Relaxed structures from a DFT study of these cases:
- tricarbonyl(2,3-dimethylbutadiene)ruthenium adsorbed on a full inhibitor layer of trimethoxy(propyl)silane (bound by Si(nPr)(OMe)3 → SiC5H13O2* + CH3O*; 1.7 per nm²) on bare TiN(100)
- the reaction Ru(dmbd)(CO)3 → Ru(dmbd)(CO)2* + CO* (Ru(dmbd)(CO)3 = tricarbonyl(2,3-dimethylbutadiene)ruthenium) at a full inhibitor layer of trimethoxy(propyl)silane (bound by Si(nPr)(OMe)3 → SiC5H13O2* + CH3O*; 1.7 per nm²) on bare TiN(100)
- the reaction [CH3O]* + Ru(dmbd)(CO)3 → [CH3O]Ru(dmbd)(CO)2* + CO (Ru(dmbd)(CO)3 = tricarbonyl(2,3-dimethylbutadiene)ruthenium) at a full inhibitor layer of trimethoxy(propyl)silane (bound by Si(nPr)(OMe)3 → SiC5H13O2* + CH3O*; 1.7 per nm²) on bare TiN(100)
- tricarbonyl(2,3-dimethylbutadiene)ruthenium adsorbed on a full inhibitor layer of trimethoxy(propyl)silane (bound by Si(nPr)(OMe)3 → SiC5H13O2* + CH3O*; 1.7 per nm²), less one molecule per cell, on bare TiN(100)
- the reaction Ru(dmbd)(CO)3 → Ru(CO)3* + dmbd* (Ru(dmbd)(CO)3 = tricarbonyl(2,3-dimethylbutadiene)ruthenium) at a full inhibitor layer of trimethoxy(propyl)silane (bound by Si(nPr)(OMe)3 → SiC5H13O2* + CH3O*; 1.7 per nm²), less one molecule per cell, on bare TiN(100)
- the reaction [CH3O]* + Ru(dmbd)(CO)3 → [CH3O]Ru(dmbd)(CO)2* + CO (Ru(dmbd)(CO)3 = tricarbonyl(2,3-dimethylbutadiene)ruthenium) at a full inhibitor layer of trimethoxy(propyl)silane (bound by Si(nPr)(OMe)3 → SiC5H13O2* + CH3O*; 1.7 per nm²), less one molecule per cell, on bare TiN(100)

They can include metastable forms and reference structures, such as a clean host or a free molecule. Learned potentials proposed many of the starting structures, and made any amorphous part.

A slab (C27H58N80O12RuSi3Ti80), relaxed in r2SCAN+rVV10 with the first 80 atoms held:
261
Lattice="13.3585 0 0 0 13.3585 0 0 0 30" pbc="T T F"
N 0 0 6
N 6.679 0 6
Ti 4.676 0.668 6
Ti 11.355 0.668 6
N 2.672 1.336 6
N 9.351 1.336 6
Ti 0.668 2.004 6
Ti 7.347 2.004 6
N 5.343 2.672 6
N 12.023 2.672 6
Ti 3.34 3.34 6
Ti 10.019 3.34 6
N 1.336 4.008 6
N 8.015 4.008 6
Ti 6.011 4.676 6
Ti 12.691 4.676 6
N 4.008 5.343 6
N 10.687 5.343 6
Ti 2.004 6.011 6
Ti 8.683 6.011 6
N 0 6.679 6
N 6.679 6.679 6
Ti 4.676 7.347 6
Ti 11.355 7.347 6
N 2.672 8.015 6
N 9.351 8.015 6
Ti 0.668 8.683 6
Ti 7.347 8.683 6
N 5.343 9.351 6
N 12.023 9.351 6
Ti 3.34 10.019 6
Ti 10.019 10.019 6
N 1.336 10.687 6
N 8.015 10.687 6
Ti 6.011 11.355 6
Ti 12.691 11.355 6
N 4.008 12.023 6
N 10.687 12.023 6
Ti 2.004 12.691 6
Ti 8.683 12.691 6
Ti 0 0 8.112
Ti 6.679 0 8.112
N 4.676 0.668 8.112
N 11.355 0.668 8.112
Ti 2.672 1.336 8.112
Ti 9.351 1.336 8.112
N 0.668 2.004 8.112
N 7.347 2.004 8.112
Ti 5.343 2.672 8.112
Ti 12.023 2.672 8.112
N 3.34 3.34 8.112
N 10.019 3.34 8.112
Ti 1.336 4.008 8.112
Ti 8.015 4.008 8.112
N 6.011 4.676 8.112
N 12.691 4.676 8.112
Ti 4.008 5.343 8.112
Ti 10.687 5.343 8.112
N 2.004 6.011 8.112
N 8.683 6.011 8.112
Ti 0 6.679 8.112
Ti 6.679 6.679 8.112
N 4.676 7.347 8.112
N 11.355 7.347 8.112
Ti 2.672 8.015 8.112
Ti 9.351 8.015 8.112
N 0.668 8.683 8.112
N 7.347 8.683 8.112
Ti 5.343 9.351 8.112
Ti 12.023 9.351 8.112
N 3.34 10.019 8.112
N 10.019 10.019 8.112
Ti 1.336 10.687 8.112
Ti 8.015 10.687 8.112
N 6.011 11.355 8.112
N 12.691 11.355 8.112
Ti 4.008 12.023 8.112
Ti 10.687 12.023 8.112
N 2.004 12.691 8.112
N 8.683 12.691 8.112
N 6.683 0.003 10.239
Ti 11.379 0.631 10.23
Ti 4.659 0.688 10.227
N 9.356 1.333 10.227
Ti 0.685 1.965 10.224
Ti 7.334 1.998 10.199
N 5.341 2.673 10.241
N 12.037 2.662 10.241
Ti 3.342 3.33 10.214
Ti 10.019 3.329 10.222
N 1.335 4.003 10.229
N 8.002 4.001 10.229
Ti 5.975 4.671 10.206
Ti 12.696 4.691 10.22
N 10.691 5.345 10.228
Ti 2.023 6.031 10.235
Ti 8.689 6.004 10.219
N 0.007 6.674 10.228
N 6.673 6.678 10.225
Ti 11.364 7.344 10.188
Ti 4.656 7.352 10.216
N 2.67 8.025 10.248
N 9.355 8.021 10.238
Ti 0.658 8.667 10.246
Ti 7.33 8.692 10.227
N 5.336 9.355 10.241
N 12.024 9.354 10.242
Ti 3.344 10.006 10.176
Ti 10.046 10.037 10.208
N 8.024 10.688 10.227
Ti 6.012 11.364 10.228
Ti 12.678 11.375 10.248
N 3.998 12.022 10.239
Ti 1.984 12.721 10.234
Ti 8.708 12.693 10.208
N 0.003 13.354 10.22
N 2.668 1.339 10.27
N 4.003 5.344 10.259
N 1.337 10.69 10.251
N 10.69 12.024 10.269
Ti 9.451 1.321 12.214
Ti 12.043 2.692 12.219
Ti 1.359 4.003 12.217
Ti 8.039 4.096 12.204
Ti 10.654 5.249 12.205
Ti 6.664 6.663 12.208
Ti 9.239 8.023 12.217
Ti 1.276 10.701 12.224
Ti 8.044 10.699 12.212
Ti 4.012 12.112 12.211
N 0.664 2.035 12.316
Ti 5.212 2.72 12.277
N 3.329 3.347 12.318
N 6.03 4.674 12.305
Ti 0.094 6.625 12.268
N 4.682 7.367 12.31
Ti 2.635 7.918 12.297
Ti 5.48 9.351 12.288
Ti 12.032 9.458 12.28
N 10.008 10.001 12.329
N 8.686 12.7 12.315
Ti 6.677 13.238 12.266
N 4.675 0.667 12.35
N 11.338 0.691 12.357
N 10.019 3.331 12.385
N 12.685 4.66 12.369
N 2.007 5.994 12.405
N 8.676 6.009 12.397
N 0.657 8.687 12.356
N 7.357 8.682 12.412
N 12.69 11.329 12.384
N 6.017 11.356 12.379
N 2.029 12.681 12.352
Ti 13.337 13.351 12.399
Ti 2.633 1.314 12.523
Ti 4.018 5.377 12.47
Ti 10.667 12.014 12.533
N 7.386 2.025 12.637
N 11.291 7.304 12.65
N 3.324 10.072 12.72
Si 7.075 1.872 14.297
Si 11.638 7.411 14.305
O 2.582 1.515 14.406
O 4.242 5.433 14.373
Si 3.487 9.783 14.385
O 10.509 11.959 14.424
O 6.816 0.23 14.501
H 9.804 1.13 14.492
O 5.63 2.634 14.533
O 13.145 6.716 14.523
O 11.873 9.048 14.505
O 5.129 9.519 14.536
C 13.335 13.309 14.52
H 2.232 3.545 14.569
H 5.754 6.823 14.607
O 2.719 8.323 14.57
H 8.485 11.575 14.673
H 10.983 3.291 14.902
H 6.204 5.131 14.95
H 8.579 7.311 14.852
H 0.838 2.481 14.951
C 1.933 2.576 15.02
C 5.382 5.862 15.021
H 1.852 11.383 15.021
H 4.826 0.131 15.09
H 8.596 3.544 15.091
H 12.733 4.757 15.13
H 0.467 9.367 15.086
C 9.476 11.368 15.129
H 1.071 5.272 15.19
H 7.028 9.175 15.175
H 9.603 10.276 15.186
H 5.77 11.979 15.173
H 10.384 5.609 15.348
C 5.795 13.053 15.349
C 9.66 1.689 15.431
C 8.373 2.524 15.443
C 0.045 5.585 15.367
C 12.814 9.606 15.421
H 12.654 10.683 15.436
H 2.862 6.512 15.508
C 2.763 11.053 15.542
C 10.511 6.675 15.591
C 6.041 9.335 15.61
H 3.384 11.957 15.551
H 11.804 1.92 15.68
C 10.899 2.527 15.684
H 4.31 3.689 15.673
O 13.324 13.208 15.681
C 4.982 2.846 15.798
C 9.137 7.312 15.798
C 2.632 7.544 15.768
H 4.419 1.961 16.08
H 2.195 2.643 16.082
H 5.192 6.04 16.093
H 9.259 8.361 16.087
H 9.572 0.885 16.165
H 1.625 7.629 16.177
H 5.767 8.462 16.205
H 9.418 11.758 16.159
H 6.067 10.216 16.255
H 13.288 5.863 16.415
H 12.652 9.194 16.421
H 6.024 13.255 16.399
H 8.007 2.644 16.469
H 11.059 6.677 16.545
H 3.352 7.896 16.511
H 10.842 3.04 16.648
H 5.731 3.078 16.56
H 8.157 5.536 16.559
C 8.328 6.573 16.857
H 7.354 7.036 17.023
H 1.78 9.769 16.989
C 2.398 10.671 16.983
H 11.416 11.43 17.274
H 1.769 11.467 17.394
H 4.216 9.627 17.573
H 10.802 0.309 17.745
C 0.193 2.515 17.718
O 3.336 0.522 17.785
C 2.179 0.568 17.818
O 0.109 3.667 17.783
H 8.861 6.559 17.812
C 3.603 10.473 17.891
H 4.236 11.363 17.892
Ru 0.315 0.672 17.981
H 12.643 10.55 18.197
C 11.823 11.262 18.272
C 11.554 0.409 18.52
H 3.296 10.281 18.92
H 11.032 10.803 18.875
C 12.238 12.562 18.888
H 11.324 1.157 19.271
H 0.841 10.678 19.501
C 0.025 12.683 19.709
C 0.371 0.688 20.079
C 0.852 11.527 20.183
H 1.888 11.838 20.325
H 12.962 1.337 20.491
H 1.332 0.816 20.568
H 0.482 11.177 21.153

A slab (C27H58N80O12RuSi3Ti80), relaxed in r2SCAN+rVV10 with the first 80 atoms held:
261
Lattice="13.3585 0 0 0 13.3585 0 0 0 30" pbc="T T F"
N 0 0 6
N 6.679 0 6
Ti 4.676 0.668 6
Ti 11.355 0.668 6
N 2.672 1.336 6
N 9.351 1.336 6
Ti 0.668 2.004 6
Ti 7.347 2.004 6
N 5.343 2.672 6
N 12.023 2.672 6
Ti 3.34 3.34 6
Ti 10.019 3.34 6
N 1.336 4.008 6
N 8.015 4.008 6
Ti 6.011 4.676 6
Ti 12.691 4.676 6
N 4.008 5.343 6
N 10.687 5.343 6
Ti 2.004 6.011 6
Ti 8.683 6.011 6
N 0 6.679 6
N 6.679 6.679 6
Ti 4.676 7.347 6
Ti 11.355 7.347 6
N 2.672 8.015 6
N 9.351 8.015 6
Ti 0.668 8.683 6
Ti 7.347 8.683 6
N 5.343 9.351 6
N 12.023 9.351 6
Ti 3.34 10.019 6
Ti 10.019 10.019 6
N 1.336 10.687 6
N 8.015 10.687 6
Ti 6.011 11.355 6
Ti 12.691 11.355 6
N 4.008 12.023 6
N 10.687 12.023 6
Ti 2.004 12.691 6
Ti 8.683 12.691 6
Ti 0 0 8.112
Ti 6.679 0 8.112
N 4.676 0.668 8.112
N 11.355 0.668 8.112
Ti 2.672 1.336 8.112
Ti 9.351 1.336 8.112
N 0.668 2.004 8.112
N 7.347 2.004 8.112
Ti 5.343 2.672 8.112
Ti 12.023 2.672 8.112
N 3.34 3.34 8.112
N 10.019 3.34 8.112
Ti 1.336 4.008 8.112
Ti 8.015 4.008 8.112
N 6.011 4.676 8.112
N 12.691 4.676 8.112
Ti 4.008 5.343 8.112
Ti 10.687 5.343 8.112
N 2.004 6.011 8.112
N 8.683 6.011 8.112
Ti 0 6.679 8.112
Ti 6.679 6.679 8.112
N 4.676 7.347 8.112
N 11.355 7.347 8.112
Ti 2.672 8.015 8.112
Ti 9.351 8.015 8.112
N 0.668 8.683 8.112
N 7.347 8.683 8.112
Ti 5.343 9.351 8.112
Ti 12.023 9.351 8.112
N 3.34 10.019 8.112
N 10.019 10.019 8.112
Ti 1.336 10.687 8.112
Ti 8.015 10.687 8.112
N 6.011 11.355 8.112
N 12.691 11.355 8.112
Ti 4.008 12.023 8.112
Ti 10.687 12.023 8.112
N 2.004 12.691 8.112
N 8.683 12.691 8.112
N 6.684 0.003 10.239
Ti 11.376 0.633 10.227
Ti 4.659 0.692 10.229
N 9.355 1.334 10.227
Ti 0.687 1.966 10.223
Ti 7.334 2 10.199
N 5.341 2.675 10.244
N 12.037 2.663 10.241
Ti 3.342 3.33 10.22
Ti 10.019 3.331 10.224
N 1.334 4.004 10.233
N 8.001 4.002 10.23
Ti 5.971 4.671 10.211
Ti 12.693 4.694 10.22
N 10.69 5.346 10.232
Ti 2.024 6.029 10.233
Ti 8.69 6.005 10.22
N 0.006 6.673 10.231
N 6.673 6.677 10.227
Ti 4.656 7.349 10.218
Ti 11.364 7.346 10.182
N 2.669 8.023 10.249
N 9.357 8.02 10.237
Ti 0.656 8.664 10.244
Ti 7.333 8.69 10.225
N 5.339 9.353 10.236
N 12.024 9.352 10.245
Ti 3.345 10.006 10.193
Ti 10.046 10.035 10.205
N 1.336 10.689 10.248
N 8.025 10.688 10.226
Ti 6.014 11.365 10.226
Ti 12.677 11.372 10.248
N 4.001 12.024 10.232
Ti 1.989 12.722 10.226
Ti 8.708 12.693 10.209
N 0.002 13.354 10.206
N 2.668 1.34 10.269
N 4.002 5.342 10.262
N 10.69 12.023 10.267
Ti 9.453 1.319 12.212
Ti 12.043 2.691 12.217
Ti 1.354 4.003 12.217
Ti 8.04 4.098 12.205
Ti 10.656 5.251 12.211
Ti 6.662 6.661 12.209
Ti 9.244 8.021 12.219
Ti 1.273 10.699 12.217
Ti 8.046 10.698 12.209
Ti 4.015 12.118 12.201
N 0.663 2.03 12.333
Ti 5.209 2.72 12.281
N 3.32 3.344 12.341
N 6.025 4.676 12.317
Ti 0.09 6.628 12.272
N 4.682 7.365 12.314
Ti 2.633 7.918 12.294
Ti 5.488 9.352 12.279
Ti 12.036 9.457 12.288
N 10.01 10.002 12.319
N 2.029 12.676 12.333
N 8.686 12.699 12.324
Ti 6.681 13.239 12.264
Ti 13.338 13.345 12.348
N 4.676 0.67 12.352
N 11.339 0.69 12.354
N 10.02 3.331 12.394
N 12.685 4.66 12.373
N 2.002 5.994 12.403
N 8.676 6.008 12.394
N 0.657 8.688 12.357
N 7.361 8.68 12.409
N 12.692 11.333 12.38
N 6.019 11.358 12.374
Ti 2.629 1.317 12.537
Ti 4.009 5.377 12.491
Ti 10.667 12.012 12.523
N 7.385 2.028 12.633
N 11.293 7.305 12.673
N 3.33 10.066 12.673
Si 7.092 1.882 14.294
Si 11.643 7.412 14.33
Si 3.507 9.82 14.342
O 2.589 1.386 14.421
O 4.188 5.449 14.395
O 10.543 11.924 14.417
O 6.83 0.24 14.507
O 13.16 6.734 14.528
O 11.831 9.053 14.523
O 5.143 9.537 14.51
C 13.341 13.222 14.468
H 9.837 1.066 14.563
O 5.648 2.64 14.552
O 2.723 8.38 14.581
H 5.664 6.867 14.654
H 9.102 10.46 14.684
H 8.608 7.219 14.774
H 0.824 2.31 14.986
H 11.19 3.087 14.998
H 8.696 3.52 15.014
H 6.157 5.185 14.975
H 3.087 12.129 14.999
H 4.842 0.156 15.11
H 2.283 3.328 15.058
C 5.318 5.896 15.056
H 5.755 11.989 15.125
C 1.904 2.303 15.211
H 12.791 4.778 15.172
H 1.125 5.317 15.183
H 6.869 8.706 15.203
C 9.515 11.373 15.163
H 8.684 12.082 15.302
C 5.806 13.055 15.342
C 8.416 2.535 15.42
C 0.098 5.62 15.379
H 10.424 5.6 15.419
H 0.26 9.535 15.438
C 9.658 1.636 15.49
H 12.304 10.753 15.536
H 1.805 11.099 15.505
C 2.901 11.157 15.481
H 2.813 6.636 15.646
C 10.521 6.679 15.617
C 6.044 9.304 15.586
C 12.546 9.692 15.58
O 13.338 13.086 15.61
H 4.321 3.691 15.689
C 9.128 7.3 15.739
C 10.931 2.397 15.811
C 5.001 2.855 15.815
C 2.61 7.69 15.828
H 11.78 1.736 15.983
H 9.222 8.37 15.955
H 6.444 10.25 15.959
H 4.44 1.968 16.102
H 5.12 6.051 16.129
H 9.486 0.852 16.228
H 1.604 7.827 16.227
H 9.87 11.063 16.159
H 2.018 2.064 16.275
H 8.041 2.733 16.431
H 0.003 5.915 16.425
H 5.555 8.77 16.402
H 6.054 13.208 16.398
H 12.242 9.278 16.547
H 5.748 3.094 16.578
H 8.19 5.551 16.605
H 11.033 6.737 16.588
H 3.335 8.074 16.551
H 10.738 3.077 16.683
C 8.292 6.619 16.816
H 7.287 7.041 16.878
C 3.432 11.199 16.921
H 4.526 11.169 16.923
H 3.299 13.349 17.128
H 11.415 13.051 17.36
H 3.106 10.308 17.467
C 2.959 12.45 17.649
H 1.87 12.489 17.666
H 8.765 6.716 17.795
O 1.09 3.9 17.874
H 9.739 12.953 17.915
C 0.011 3.523 18.05
C 10.772 13.047 18.243
Ru 11.643 2.962 18.517
H 0.026 13.181 18.521
H 8.988 1.688 18.726
H 3.321 12.486 18.678
C 11.007 4.698 18.822
H 11.019 12.146 18.813
C 10.946 0.899 19.121
O 10.692 5.745 19.199
C 9.891 1.849 19.307
C 0.042 0.311 19.494
H 0.966 0.884 19.574
C 12.209 1.197 19.692
H 9.708 2.278 20.286
H 0.072 12.888 20.262
C 12.276 2.43 20.454
H 13.265 2.741 20.775
H 11.506 2.643 21.191

A slab (C27H58N80O12RuSi3Ti80), relaxed in r2SCAN+rVV10 with the first 80 atoms held:
261
Lattice="13.3585 0 0 0 13.3585 0 0 0 30" pbc="T T F"
N 0 0 6
N 6.679 0 6
Ti 4.676 0.668 6
Ti 11.355 0.668 6
N 2.672 1.336 6
N 9.351 1.336 6
Ti 0.668 2.004 6
Ti 7.347 2.004 6
N 5.343 2.672 6
N 12.023 2.672 6
Ti 3.34 3.34 6
Ti 10.019 3.34 6
N 1.336 4.008 6
N 8.015 4.008 6
Ti 6.011 4.676 6
Ti 12.691 4.676 6
N 4.008 5.343 6
N 10.687 5.343 6
Ti 2.004 6.011 6
Ti 8.683 6.011 6
N 0 6.679 6
N 6.679 6.679 6
Ti 4.676 7.347 6
Ti 11.355 7.347 6
N 2.672 8.015 6
N 9.351 8.015 6
Ti 0.668 8.683 6
Ti 7.347 8.683 6
N 5.343 9.351 6
N 12.023 9.351 6
Ti 3.34 10.019 6
Ti 10.019 10.019 6
N 1.336 10.687 6
N 8.015 10.687 6
Ti 6.011 11.355 6
Ti 12.691 11.355 6
N 4.008 12.023 6
N 10.687 12.023 6
Ti 2.004 12.691 6
Ti 8.683 12.691 6
Ti 0 0 8.112
Ti 6.679 0 8.112
N 4.676 0.668 8.112
N 11.355 0.668 8.112
Ti 2.672 1.336 8.112
Ti 9.351 1.336 8.112
N 0.668 2.004 8.112
N 7.347 2.004 8.112
Ti 5.343 2.672 8.112
Ti 12.023 2.672 8.112
N 3.34 3.34 8.112
N 10.019 3.34 8.112
Ti 1.336 4.008 8.112
Ti 8.015 4.008 8.112
N 6.011 4.676 8.112
N 12.691 4.676 8.112
Ti 4.008 5.343 8.112
Ti 10.687 5.343 8.112
N 2.004 6.011 8.112
N 8.683 6.011 8.112
Ti 0 6.679 8.112
Ti 6.679 6.679 8.112
N 4.676 7.347 8.112
N 11.355 7.347 8.112
Ti 2.672 8.015 8.112
Ti 9.351 8.015 8.112
N 0.668 8.683 8.112
N 7.347 8.683 8.112
Ti 5.343 9.351 8.112
Ti 12.023 9.351 8.112
N 3.34 10.019 8.112
N 10.019 10.019 8.112
Ti 1.336 10.687 8.112
Ti 8.015 10.687 8.112
N 6.011 11.355 8.112
N 12.691 11.355 8.112
Ti 4.008 12.023 8.112
Ti 10.687 12.023 8.112
N 2.004 12.691 8.112
N 8.683 12.691 8.112
Ti 4.657 0.698 10.23
Ti 11.346 0.658 10.206
N 9.344 1.334 10.237
Ti 0.692 1.995 10.207
Ti 7.336 2.002 10.19
N 5.343 2.675 10.24
N 12.036 2.662 10.237
Ti 3.346 3.328 10.221
Ti 10.026 3.329 10.229
N 1.336 4.009 10.231
N 8.001 4.001 10.232
Ti 5.966 4.667 10.213
Ti 12.684 4.678 10.222
N 10.69 5.345 10.225
Ti 2.024 6.024 10.233
Ti 8.689 6 10.22
N 0.01 6.671 10.228
N 6.673 6.676 10.227
Ti 4.657 7.349 10.214
Ti 11.371 7.348 10.213
N 9.356 8.015 10.229
Ti 0.663 8.675 10.246
Ti 7.336 8.695 10.219
N 12.023 9.346 10.246
N 5.339 9.353 10.226
Ti 3.341 10.011 10.21
Ti 10.039 10.029 10.206
N 1.339 10.692 10.246
N 8.022 10.689 10.223
Ti 12.678 11.34 10.234
Ti 6.01 11.364 10.246
N 4.01 12.026 10.234
Ti 2.018 12.711 10.204
Ti 8.701 12.686 10.213
N -0.001 13.355 10.223
N 6.682 0.007 10.256
N 2.667 1.341 10.262
N 4 5.344 10.261
N 2.669 8.022 10.252
N 10.689 12.024 10.258
Ti 9.439 1.31 12.22
Ti 1.351 3.999 12.213
Ti 8.039 4.098 12.209
Ti 10.655 5.239 12.202
Ti 6.666 6.657 12.205
Ti 9.246 8.023 12.207
Ti 1.26 10.719 12.246
Ti 8.049 10.706 12.213
Ti 4.021 12.128 12.211
Ti 13.339 13.353 12.206
N 11.352 0.666 12.332
N 0.66 1.999 12.332
Ti 5.192 2.713 12.286
Ti 12.04 2.679 12.261
N 3.312 3.344 12.342
N 6.019 4.678 12.329
Ti 0.096 6.631 12.262
N 4.682 7.366 12.311
Ti 2.626 7.948 12.287
Ti 5.493 9.326 12.262
Ti 12.049 9.455 12.284
N 10.02 9.996 12.313
N 1.998 12.689 12.32
N 8.685 12.701 12.342
Ti 6.686 13.258 12.268
N 4.675 0.672 12.358
N 10.014 3.323 12.392
N 12.686 4.658 12.362
N 2.001 6.003 12.395
N 8.68 6.007 12.397
N 0.657 8.692 12.364
N 7.369 8.676 12.393
N 6.021 11.361 12.405
N 12.686 11.369 12.366
Ti 10.684 12.013 12.419
Ti 2.614 1.306 12.55
Ti 4.005 5.395 12.5
N 11.31 7.308 12.612
N 7.391 2.026 12.696
N 3.344 10.073 12.656
Si 11.605 7.325 14.277
Si 3.643 9.902 14.32
O 2.584 1.306 14.427
Si 7.084 2.098 14.359
O 4.11 5.491 14.4
H 9.107 10.447 14.42
O 5.51 2.621 14.458
O 13.127 6.671 14.514
O 5.21 9.299 14.473
O 10.579 11.884 14.492
O 11.79 8.935 14.622
O 12.127 2.293 14.659
O 2.66 8.63 14.716
H 8.578 7.516 14.783
O 0.824 11.394 14.828
O 7.145 0.525 14.892
H 6.091 5.261 14.924
H 5.498 6.941 14.889
H 1.33 2.869 14.954
H 10.08 3.358 15.019
H 6.55 10.799 14.979
C 9.399 11.336 15.007
H 8.578 12.063 14.992
H 2.991 12.197 14.993
C 11.95 1.209 15.064
H 7.9 4.276 15.094
H 12.816 4.698 15.124
H 1.141 5.279 15.099
H 10.082 5.586 15.144
C 5.219 5.899 15.127
H 7.098 9.128 15.212
C 13.323 12.066 15.228
C 1.761 1.934 15.349
C 0.109 5.55 15.331
C 6.248 9.801 15.307
H 3.937 3.51 15.393
C 3.627 11.412 15.412
H 4.646 11.815 15.372
C 8.002 3.257 15.496
C 10.394 6.583 15.483
H 0.929 1.29 15.64
C 4.727 2.807 15.637
H 2.767 6.809 15.642
C 9.158 7.462 15.717
H 9.63 1.872 15.79
C 9.458 2.951 15.817
H 0.073 9.241 15.847
H 4.303 1.854 15.943
C 2.737 7.862 15.918
H 9.473 8.487 15.938
C 12.342 9.251 15.896
H 9.537 10.973 16.029
Ru 11.856 12.957 15.976
H 5.567 0.158 16.184
C 6.657 0.179 16.183
H 5.024 5.854 16.21
H 11.995 10.245 16.176
H 2.309 2.192 16.268
H 5.347 3.225 16.435
H 7.411 3.281 16.424
H 0.041 5.827 16.387
H 10.915 6.414 16.435
H 5.922 9.836 16.35
H 7.034 12.546 16.445
H 1.863 8.075 16.539
H 3.645 8.099 16.481
H 7.878 5.951 16.611
H 12.008 8.528 16.651
C 8.253 6.952 16.832
H 7.002 0.888 16.944
H 2.222 10.751 16.9
C 3.232 11.17 16.876
H 7.388 7.604 16.975
H 9.181 13.251 17.071
C 9.912 3.488 17.168
H 9.761 4.565 17.241
H 2.71 13.24 17.218
H 10.975 3.285 17.334
H 3.88 10.413 17.333
C 10.213 0.046 17.367
H 0.584 0.335 17.731
C 12.859 0.291 17.725
C 3.285 12.448 17.705
H 10.405 1.025 17.788
H 8.795 6.902 17.779
H 4.312 12.806 17.807
C 10.884 12.267 17.941
H 9.349 3.024 17.982
H 10.568 10.1 17.962
H 12.402 1.205 18.099
H 9.097 11.077 18.084
C 12.277 12.383 18.111
H 0.784 11.361 18.34
H 12.741 10.279 18.397
C 10.148 11.024 18.364
C 13.108 11.269 18.669
H 2.889 12.302 18.712
H 10.192 10.945 19.456
H 13.11 11.326 19.764
O 12.346 6.326 20.39
C 12.575 6.089 21.467
